Relaxed surfaces of K3LiGe2Si2 (Pnma)

Miller indices refer to the conventional cell with roughly a = 7.7 Å, b = 9.8 Å, c = 12.3 Å. A slab's termination, or an adsorbate's site, needn't be the most stable one. Unless it was free, the lattice is the bulk crystal's, which may come from another functional.

A (001) slab (8 Ge, 12 K, 4 Li and 8 Si atoms), relaxed in r2SCAN:
32
Lattice="7.6846 0 0 0 9.7888 0 0 0 26.4745" pbc="T T F"
K 6.343 5.331 7.877
K 6.343 9.352 7.877
Ge 4.971 2.447 8.917
Ge 3.781 7.342 8.866
K 1.295 2.447 9.066
Si 1.662 6.151 9.329
Si 1.662 8.533 9.329
Li 3.83 4.921 10.149
Li 3.83 9.762 10.149
Si 6.053 1.262 10.837
Si 6.053 3.633 10.837
Ge 3.913 2.447 11.289
Ge 2.739 7.342 11.282
K 6.545 7.342 11.327
K 1.228 0.48 12.501
K 1.228 4.414 12.501
K 5.07 0.48 13.973
K 5.07 4.414 13.973
K 2.702 7.342 15.148
Ge 0.071 2.447 15.185
Ge 6.582 7.342 15.193
Si 2.211 1.262 15.637
Si 2.211 3.633 15.637
Li 7.672 4.921 16.326
Li 7.672 9.762 16.326
Si 5.505 6.151 17.146
Si 5.505 8.533 17.146
K 5.137 2.447 17.408
Ge 1.129 2.447 17.557
Ge 7.623 7.342 17.609
K 2.501 5.331 18.597
K 2.501 9.352 18.597

A (101) slab (16 Ge, 24 K, 8 Li and 16 Si atoms), relaxed in r2SCAN:
64
Lattice="9.7888 0 0 0 14.5194 0 0 0 28.0922" pbc="T T F"
K 2.447 4.24 8.223
K 5.26 0.875 8.345
K 9.423 0.875 8.345
Si 6.172 4.167 8.604
Si 8.512 4.167 8.604
K 5.161 7.49 9.288
K 9.522 7.49 9.288
Ge 7.342 10.135 9.3
Si 6.156 12.297 9.343
Si 8.527 12.297 9.343
K 2.447 12.608 9.386
Ge 7.342 2.596 10.211
Ge 2.447 9.409 10.205
Ge 7.342 5.104 10.652
Ge 2.447 1.604 10.75
Li 4.95 3.572 10.822
Li 9.733 3.572 10.822
Li 0.002 10.567 10.842
Li 4.892 10.567 10.842
Ge 2.447 4.145 11.428
Ge 7.342 11.596 11.464
K 5.477 14.367 11.938
K 9.206 14.367 11.938
Si 1.26 8.721 12.267
Si 3.634 8.721 12.267
Ge 2.447 10.925 12.352
K 7.342 8.161 12.58
Si 1.265 2.459 12.8
Si 3.629 2.459 12.8
K 7.342 2.89 13.74
K 0.46 5.799 13.699
K 4.434 5.799 13.699
K 5.355 11.038 14.393
K 9.328 11.038 14.393
K 2.447 13.947 14.353
Si 6.16 14.378 15.292
Si 8.524 14.378 15.292
K 2.447 8.676 15.512
Ge 7.342 5.912 15.74
Si 6.155 8.116 15.825
Si 8.528 8.116 15.825
K 0.583 2.471 16.154
K 4.311 2.471 16.154
Ge 2.447 5.241 16.628
Ge 7.342 12.692 16.664
Ge 7.342 0.713 17.342
Li 4.897 6.27 17.251
Li 9.787 6.27 17.251
Li 0.055 13.266 17.27
Li 4.839 13.266 17.27
Ge 2.447 11.733 17.441
Ge 7.342 7.428 17.887
Ge 2.447 14.242 17.881
K 7.342 4.229 18.706
Si 1.262 4.54 18.749
Si 3.632 4.54 18.749
Ge 2.447 6.702 18.792
K 0.267 9.347 18.805
K 4.627 9.347 18.805
Si 1.277 12.671 19.489
Si 3.617 12.671 19.489
K 0.365 1.443 19.747
K 4.529 1.443 19.747
K 7.342 12.597 19.869

A (010) slab (16 Ge, 24 K, 8 Li and 16 Si atoms), relaxed in r2SCAN:
64
Lattice="7.6846 0 0 0 12.319 0 0 0 35.1377" pbc="T T F"
Li 7.185 0.671 7.935
K 2.607 9.676 8.428
K 6.532 8.398 8.554
Si 5.319 11.703 8.949
Si 1.72 6.5 8.97
Ge 7.639 11.329 9.939
Ge 3.826 7.098 10.149
K 2.725 1.398 10.214
K 6.592 4.8 10.216
Ge 6.392 1.289 10.255
Ge 2.717 4.797 10.427
Si 5.546 11.53 11.286
Si 1.633 6.864 11.367
K 2.65 9.917 12.125
K 6.469 8.449 12.226
Li 7.662 0.005 12.559
Li 3.779 6.142 12.674
K 4.954 2.439 13.185
K 1.161 3.866 13.329
Si 2.16 0.598 13.799
Si 5.969 5.571 14.027
Ge 0.029 1.108 15.009
Ge 1.043 11.04 15.031
K 1.139 7.378 15.105
K 5.017 11.12 15.09
Ge 3.838 5.103 15.217
Ge 4.858 7.482 15.209
Si 2.191 0.649 16.161
Si 5.998 5.584 16.391
K 5.036 2.388 16.998
K 1.151 3.779 17.153
Li 0.032 0.009 17.474
Li 3.811 6.168 17.663
K 2.691 9.939 17.985
K 6.491 8.548 18.14
Si 5.529 11.744 18.746
Si 1.651 6.808 18.977
Ge 6.669 1.323 19.929
Ge 0.005 11.263 19.921
K 2.703 1.219 20.033
K 6.51 4.961 20.048
Ge 2.8 4.881 20.106
Ge 3.813 7.268 20.129
Si 5.558 11.73 21.111
Si 1.683 6.757 21.338
K 2.681 10.025 21.808
K 6.573 8.598 21.952
Li 0.063 12.302 22.464
Li 3.865 6.165 22.579
K 5.058 2.289 22.911
K 1.193 3.757 23.013
Si 2.209 0.704 23.77
Si 5.981 5.371 23.852
Ge 1.126 10.957 24.71
Ge 5.135 7.448 24.883
K 1.117 7.558 24.924
K 4.935 10.959 24.922
Ge 0.017 0.939 24.989
Ge 3.888 5.17 25.199
Si 2.123 0.34 26.167
Si 6.208 5.544 26.189
K 4.995 2.238 26.584
K 1.235 3.517 26.71
Li 4.341 6.83 27.203

A (011) slab (16 Ge, 24 K, 8 Li and 16 Si atoms), relaxed in r2SCAN:
64
Lattice="7.6846 0 0 0 15.7347 0 0 0 30.8878" pbc="T T F"
Li 4.311 11.756 7.43
Si 5.683 3.651 8.932
Si 6.129 11.338 9.036
Ge 5.06 13.65 8.96
K 2.885 5.538 9.101
Ge 6.652 5.887 9.095
K 1.001 13.477 9.086
K 0.772 8.946 9.451
K 2.854 1.745 9.589
Ge 3.81 11.565 10.009
Ge 0.059 3.839 10.281
K 6.392 0.733 10.487
K 5.04 8.444 10.704
Si 5.863 12.544 11.038
Si 5.556 4.774 11.09
Li 3.788 13.996 11.485
Li 7.67 6.136 11.687
Si 1.589 15.28 12.03
Si 2.156 7.552 12.253
K 1.229 11.666 12.454
Ge 3.743 0.61 12.741
K 2.625 3.964 12.715
Ge 7.679 8.569 12.942
K 6.509 2.826 13.556
K 4.949 10.767 13.725
Si 1.598 0.91 13.959
Ge 2.703 14.399 14.111
K 4.986 6.654 14.228
Si 2.143 8.921 14.186
K 6.456 14.52 14.174
Ge 1.061 6.669 14.338
Li 3.789 1.203 15.354
Li 7.631 9.199 15.534
Ge 4.904 3.733 16.55
Si 5.985 1.481 16.701
K 1.143 3.748 16.66
K 2.614 11.617 16.714
Ge 6.545 11.738 16.777
Si 5.44 9.492 16.929
K 1.107 15.37 17.163
K 2.667 7.576 17.332
Ge 3.836 1.834 17.946
Ge 7.585 9.792 18.147
K 6.467 6.438 18.173
K 5.071 14.471 18.433
Si 5.998 2.851 18.634
Si 5.431 10.856 18.857
Li 3.828 4.266 19.201
Li 7.631 12.141 19.402
Si 1.714 5.628 19.798
Si 2.021 13.592 19.85
K 1.198 1.958 20.184
K 2.549 9.67 20.401
Ge 3.901 6.563 20.607
Ge 7.652 14.572 20.879
K 6.697 8.657 21.299
K 4.614 1.456 21.437
Ge 2.81 4.515 21.792
K 6.727 4.864 21.787
K 4.844 12.659 21.801
Ge 1.218 12.487 21.928
Si 2.287 14.799 21.852
Si 1.84 6.751 21.956
Li 0.469 14.381 23.458
